Relaxed surfaces of TeBe4Se3 (R3m)

Miller indices refer to the conventional cell with roughly a = 3.7 Å, c = 36.7 Å. A slab's termination, or an adsorbate's site, needn't be the most stable one. Unless it was free, the lattice is the bulk crystal's, which may come from another functional.

A (11-20) slab (24 Be, 18 Se and 6 Te atoms), relaxed in r2SCAN+rVV10:
48
Lattice="6.4656 0 0 2.1552 12.2459 0 0 0 23.5922" pbc="T T F"
Te 6.411 0.028 6.704
Se 6.423 6.147 7.141
Se 4.28 9.037 7.099
Se 2.181 3.229 7.184
Be 4.048 11.149 7.369
Be 6.794 2.22 7.589
Be 1.82 5.264 7.732
Be 6.195 8.211 7.67
Be 7.632 11.398 8.786
Te 3.274 0.033 8.888
Be 3.225 2.491 8.989
Se 5.402 3.16 9.025
Be 5.431 5.42 8.991
Be 3.271 8.407 8.988
Se 7.598 9.169 9.024
Se 3.269 6.171 9.084
Te 0.039 0.016 10.796
Be 6.497 2.464 10.881
Se 2.182 3.182 10.889
Be 2.182 5.438 10.921
Se 6.498 6.178 10.86
Be 6.511 8.43 10.894
Se 4.357 9.135 10.862
Be 4.384 11.355 10.854
Be 3.264 2.464 12.711
Se 5.415 3.182 12.703
Be 5.415 5.438 12.672
Se 3.265 6.178 12.732
Be 3.278 8.43 12.699
Se 7.59 9.135 12.731
Be 7.617 11.355 12.739
Te 3.272 0.016 12.796
Se 6.501 6.171 14.508
Be 6.458 2.491 14.603
Se 2.169 3.16 14.567
Be 2.198 5.42 14.602
Be 6.504 8.407 14.604
Se 4.365 9.169 14.569
Te 0.042 0.033 14.704
Be 4.4 11.398 14.806
Be 5.052 5.264 15.86
Be 2.962 8.211 15.922
Be 3.561 2.22 16.003
Be 7.281 11.149 16.223
Se 5.413 3.229 16.408
Se 3.19 6.147 16.451
Se 7.513 9.037 16.493
Te 3.178 0.028 16.889

A (11-20) slab (36 Be, 27 Se and 9 Te atoms), relaxed in r2SCAN+rVV10 with the first 24 atoms held:
72
Lattice="6.4656 0 0 2.1552 12.2459 0 0 0 29.1916" pbc="T T F"
Te 3.233 0 12.729
Be 3.233 2.445 12.729
Se 5.388 3.16 12.729
Be 5.388 5.412 12.729
Se 3.233 6.134 12.729
Be 3.233 8.373 12.729
Se 7.543 9.085 12.729
Be 7.543 11.302 12.729
Te 0 0 14.596
Be 6.466 2.445 14.596
Se 2.155 3.16 14.596
Be 2.155 5.412 14.596
Se 6.466 6.134 14.596
Be 6.466 8.373 14.596
Se 4.31 9.085 14.596
Be 4.31 11.302 14.596
Te 3.233 0 16.462
Be 3.233 2.445 16.462
Se 5.388 3.16 16.462
Be 5.388 5.412 16.462
Se 3.233 6.134 16.462
Be 3.233 8.373 16.462
Se 7.543 9.085 16.462
Be 7.543 11.302 16.462
Te 8.514 12.243 6.686
Se 4.224 8.99 7.107
Se 2.133 3.195 7.196
Se 6.369 6.103 7.168
Be 3.992 11.108 7.347
Be 6.747 2.181 7.597
Be 1.771 5.226 7.747
Be 6.141 8.171 7.68
Be 7.581 11.361 8.77
Te 5.378 12.241 8.853
Be 3.181 2.451 8.996
Se 5.358 3.12 9.045
Be 5.382 5.378 9.021
Be 3.221 8.368 9.004
Se 7.546 9.13 9.029
Se 3.221 6.132 9.099
Be 4.332 11.319 10.814
Te 8.603 12.218 10.779
Be 6.458 2.419 10.898
Se 2.142 3.141 10.902
Be 2.134 5.393 10.93
Se 6.454 6.139 10.895
Be 6.454 8.387 10.897
Se 4.305 9.098 10.877
Be 6.458 2.419 18.294
Se 2.142 3.141 18.289
Be 2.134 5.393 18.262
Se 6.454 6.139 18.297
Be 6.454 8.387 18.295
Se 4.305 9.098 18.314
Be 4.332 11.319 18.378
Te 8.603 12.218 18.413
Se 5.358 3.12 20.147
Se 3.221 6.132 20.092
Be 3.181 2.451 20.196
Be 5.382 5.378 20.171
Be 3.221 8.368 20.188
Se 7.546 9.13 20.162
Te 5.378 12.241 20.339
Be 7.581 11.361 20.422
Be 1.771 5.226 21.444
Be 6.141 8.171 21.512
Be 6.747 2.181 21.595
Be 3.992 11.108 21.844
Se 2.133 3.195 21.996
Se 6.369 6.103 22.024
Se 4.224 8.99 22.085
Te 8.514 12.243 22.506
